Relaxed structures from a DFT study of SF6 adsorbed on β-Si3N4(0001) with 6.0 OH and 6.0 NH per nm²

They can include metastable forms and reference structures, such as a clean host or a free molecule. Learned potentials proposed many of the starting structures, and made any amorphous part.

A slab (F6H36N60O9SSi45), relaxed in r2SCAN+rVV10 with the first 60 atoms held:
157
Lattice="13.1581 0 0 -6.5791 11.3953 0 0 0 29" pbc="T T F"
H 10.907 0.976 5
H 6.859 1.361 5
H 1.971 1.461 5
H 4.328 4.775 5
H 0.28 5.159 5
H 8.55 5.26 5
H -2.251 8.573 5
H 6.859 8.957 5
H 1.971 9.058 5
H 4.546 1.866 5.36
H -0.657 2.727 5.36
H 9.268 3.005 5.359
H -2.033 5.664 5.36
H 5.922 6.525 5.36
H 2.689 6.803 5.359
H 4.546 9.463 5.36
H -0.657 10.323 5.36
H -3.89 10.602 5.359
N 8.772 0 6.197
Si 10.487 0.212 6.197
Si 7.731 1.379 6.197
Si 1.52 2.207 6.197
N -0.203 2.392 6.197
N 4.609 2.426 6.197
N 8.752 2.779 6.197
N 2.193 3.798 6.197
Si 3.908 4.011 6.197
Si 1.152 5.177 6.197
Si 8.099 6.006 6.197
N -1.97 6.225 6.197
N 6.376 6.191 6.197
N 2.173 6.577 6.197
N -4.386 7.597 6.197
Si -2.672 7.809 6.197
Si 7.731 8.975 6.197
Si 1.52 9.804 6.197
N -0.203 9.989 6.197
N 4.609 10.023 6.197
N -4.406 10.375 6.197
N 4.386 0 7.649
N 10.985 1.02 7.649
N 1.97 1.372 7.649
N 6.782 1.406 7.649
Si 5.059 1.591 7.649
Si -1.152 2.42 7.649
Si 9.251 3.586 7.649
N -2.193 3.799 7.649
N 4.406 4.818 7.649
N 0.203 5.205 7.649
N 8.549 5.171 7.649
Si -1.52 5.389 7.649
Si 5.427 6.218 7.649
Si 2.672 7.384 7.649
N 4.386 7.597 7.649
N -2.173 8.617 7.649
N 1.97 8.969 7.649
N 6.782 9.003 7.649
Si 5.059 9.188 7.649
Si -1.152 10.017 7.649
Si -3.908 11.183 7.649
N 8.772 0 9.119
Si 10.492 0.198 9.098
Si 7.74 1.391 9.098
Si 1.505 2.209 9.098
N -0.221 2.397 9.099
N 4.613 2.408 9.101
N 8.766 2.791 9.099
N 2.193 3.799 9.119
Si 3.913 3.997 9.099
Si 1.161 5.189 9.098
Si 8.083 6.008 9.098
N -1.966 6.207 9.099
N 6.357 6.196 9.1
N 2.187 6.59 9.1
N -4.386 7.597 9.119
Si -2.666 7.796 9.098
Si 7.74 8.988 9.098
Si 1.504 9.806 9.098
N -0.222 9.994 9.101
N 4.613 10.005 9.1
N -4.393 10.388 9.101
N 10.996 0.994 10.549
N 1.942 1.376 10.549
N 6.8 1.429 10.549
N 0.22 5.228 10.549
N 8.521 5.174 10.548
Si 5.079 1.587 10.565
Si -1.165 2.405 10.562
Si 9.245 3.605 10.561
N 4.416 4.792 10.55
Si -1.5 5.385 10.561
Si 5.414 6.203 10.565
Si 2.664 7.404 10.565
N -2.162 8.59 10.551
N 1.941 8.973 10.551
N 6.8 9.025 10.55
Si 5.079 9.184 10.565
Si -1.165 10.002 10.566
Si -3.914 11.202 10.566
N 4.386 0 10.664
N -2.193 3.798 10.658
N 4.386 7.597 10.664
Si 10.47 0.223 12.016
Si 7.734 1.362 12.014
Si 1.534 2.22 12.014
N -0.169 2.422 11.967
N 4.567 2.444 11.97
N 8.762 2.734 11.966
Si 3.89 4.019 12.018
Si 1.151 5.159 12.016
Si 8.115 6.014 12.016
N -2.013 6.238 11.967
N 6.411 6.216 11.97
N 2.177 6.534 11.97
Si -2.688 7.814 12.016
Si 7.732 8.956 12.017
Si 1.535 9.816 12.018
N -0.169 10.017 11.972
N 4.568 10.042 11.97
N -4.4 10.331 11.972
N 8.772 0.001 12.142
N 2.192 3.8 12.141
N 8.772 7.595 12.141
H 4.115 1.823 12.641
H 9.53 2.644 12.631
H -0.475 3.132 12.631
H -2.475 5.617 12.631
H 2.946 6.443 12.635
H 6.106 6.926 12.635
H 4.106 9.421 12.635
H -3.635 10.247 12.641
H -0.479 10.723 12.64
H 1.868 0.447 13.261
O 10.925 1.092 13.32
O 6.76 1.333 13.32
O 2.053 1.397 13.321
H 11.843 1.399 13.252
H 6.031 1.97 13.252
H 8.447 4.237 13.252
O 4.343 4.887 13.324
O 0.171 5.117 13.32
H 5.262 5.192 13.26
O 8.64 5.186 13.32
H -0.554 5.759 13.253
H 1.867 8.04 13.257
O -2.235 8.669 13.327
O 6.753 8.914 13.322
H -1.321 8.99 13.266
O 2.061 8.989 13.322
H 6.029 9.557 13.256
F -2.2 11.28 14.531
F 4.516 1.937 15.386
F 5.985 0.38 15.995
S 4.421 0.488 16.002
F 2.856 0.588 15.998
F -2.254 10.43 16.592
F 4.462 1.093 17.45

A slab (F6H36N60O9SSi45), relaxed in r2SCAN+rVV10 with the first 60 atoms held:
157
Lattice="13.1581 0 0 -6.5791 11.3953 0 0 0 29" pbc="T T F"
H 10.907 0.976 5
H 6.859 1.361 5
H 1.971 1.461 5
H 4.328 4.775 5
H 0.28 5.159 5
H 8.55 5.26 5
H -2.251 8.573 5
H 6.859 8.957 5
H 1.971 9.058 5
H 4.546 1.866 5.36
H -0.657 2.727 5.36
H 9.268 3.005 5.359
H -2.033 5.664 5.36
H 5.922 6.525 5.36
H 2.689 6.803 5.359
H 4.546 9.463 5.36
H -0.657 10.323 5.36
H -3.89 10.602 5.359
N 8.772 0 6.197
Si 10.487 0.212 6.197
Si 7.731 1.379 6.197
Si 1.52 2.207 6.197
N -0.203 2.392 6.197
N 4.609 2.426 6.197
N 8.752 2.779 6.197
N 2.193 3.798 6.197
Si 3.908 4.011 6.197
Si 1.152 5.177 6.197
Si 8.099 6.006 6.197
N -1.97 6.225 6.197
N 6.376 6.191 6.197
N 2.173 6.577 6.197
N -4.386 7.597 6.197
Si -2.672 7.809 6.197
Si 7.731 8.975 6.197
Si 1.52 9.804 6.197
N -0.203 9.989 6.197
N 4.609 10.023 6.197
N -4.406 10.375 6.197
N 4.386 0 7.649
N 10.985 1.02 7.649
N 1.97 1.372 7.649
N 6.782 1.406 7.649
Si 5.059 1.591 7.649
Si -1.152 2.42 7.649
Si 9.251 3.586 7.649
N -2.193 3.799 7.649
N 4.406 4.818 7.649
N 0.203 5.205 7.649
N 8.549 5.171 7.649
Si -1.52 5.389 7.649
Si 5.427 6.218 7.649
Si 2.672 7.384 7.649
N 4.386 7.597 7.649
N -2.173 8.617 7.649
N 1.97 8.969 7.649
N 6.782 9.003 7.649
Si 5.059 9.188 7.649
Si -1.152 10.017 7.649
Si -3.908 11.183 7.649
N 8.772 0 9.119
Si 10.492 0.198 9.098
Si 7.74 1.39 9.098
Si 1.505 2.209 9.098
N -0.221 2.397 9.099
N 4.613 2.408 9.101
N 8.765 2.791 9.098
N 2.193 3.798 9.119
Si 3.913 3.996 9.099
Si 1.161 5.189 9.098
Si 8.083 6.008 9.098
N -1.966 6.207 9.098
N 6.357 6.196 9.1
N 2.187 6.59 9.1
N -4.386 7.597 9.119
Si -2.666 7.796 9.098
Si 7.74 8.988 9.099
Si 1.504 9.806 9.099
N -0.222 9.994 9.101
N 4.614 10.005 9.1
N -4.393 10.389 9.101
N 10.996 0.993 10.548
N 6.8 1.429 10.55
N 0.22 5.228 10.548
N 8.52 5.174 10.548
N 1.941 1.376 10.551
Si 5.079 1.587 10.566
Si -1.166 2.405 10.561
Si 9.245 3.606 10.56
N 4.416 4.792 10.55
Si -1.5 5.384 10.56
Si 5.414 6.203 10.565
Si 2.664 7.404 10.565
N -2.162 8.589 10.551
N 1.941 8.974 10.551
N 6.8 9.025 10.55
Si 5.08 9.184 10.565
Si -1.165 10.001 10.566
Si -3.915 11.202 10.566
N 4.386 0 10.664
N -2.193 3.798 10.655
N 4.386 7.597 10.664
Si 10.471 0.222 12.016
Si 7.735 1.363 12.014
Si 1.531 2.221 12.015
N -0.171 2.424 11.966
N 4.567 2.444 11.972
N 8.763 2.735 11.965
Si 3.889 4.019 12.018
Si 1.15 5.159 12.016
Si 8.115 6.014 12.016
N -2.015 6.235 11.965
N 6.411 6.216 11.97
N 2.177 6.534 11.971
Si -2.688 7.811 12.015
Si 7.733 8.955 12.018
Si 1.535 9.816 12.018
N -0.169 10.017 11.973
N 4.569 10.041 11.97
N -4.4 10.331 11.972
N 8.773 0.001 12.142
N 2.191 3.801 12.14
N -4.386 7.595 12.142
H 4.114 1.822 12.642
H 9.532 2.645 12.63
H -0.478 3.134 12.63
H -2.476 5.614 12.629
H 2.945 6.443 12.635
H 6.106 6.926 12.635
H 4.106 9.421 12.635
H -3.634 10.247 12.641
H -0.48 10.723 12.64
H 1.866 0.45 13.267
O 10.925 1.091 13.32
O 6.765 1.335 13.322
O 2.043 1.402 13.327
H 11.843 1.4 13.252
H 6.034 1.97 13.255
H 8.447 4.236 13.252
O 4.343 4.888 13.323
O 0.17 5.118 13.32
H 5.261 5.193 13.258
O 8.64 5.185 13.32
H -0.556 5.759 13.252
H 1.866 8.041 13.258
O -2.225 8.66 13.326
O 6.754 8.914 13.322
H -1.314 8.986 13.252
O 2.06 8.989 13.323
H 6.03 9.557 13.256
F -2.251 11.338 14.341
F 4.933 1.618 15.677
F -0.542 11.081 15.744
S 4.536 0.113 15.911
F 3.031 0.535 16.054
F -2.447 10.006 16.119
F 4.745 0.289 17.455
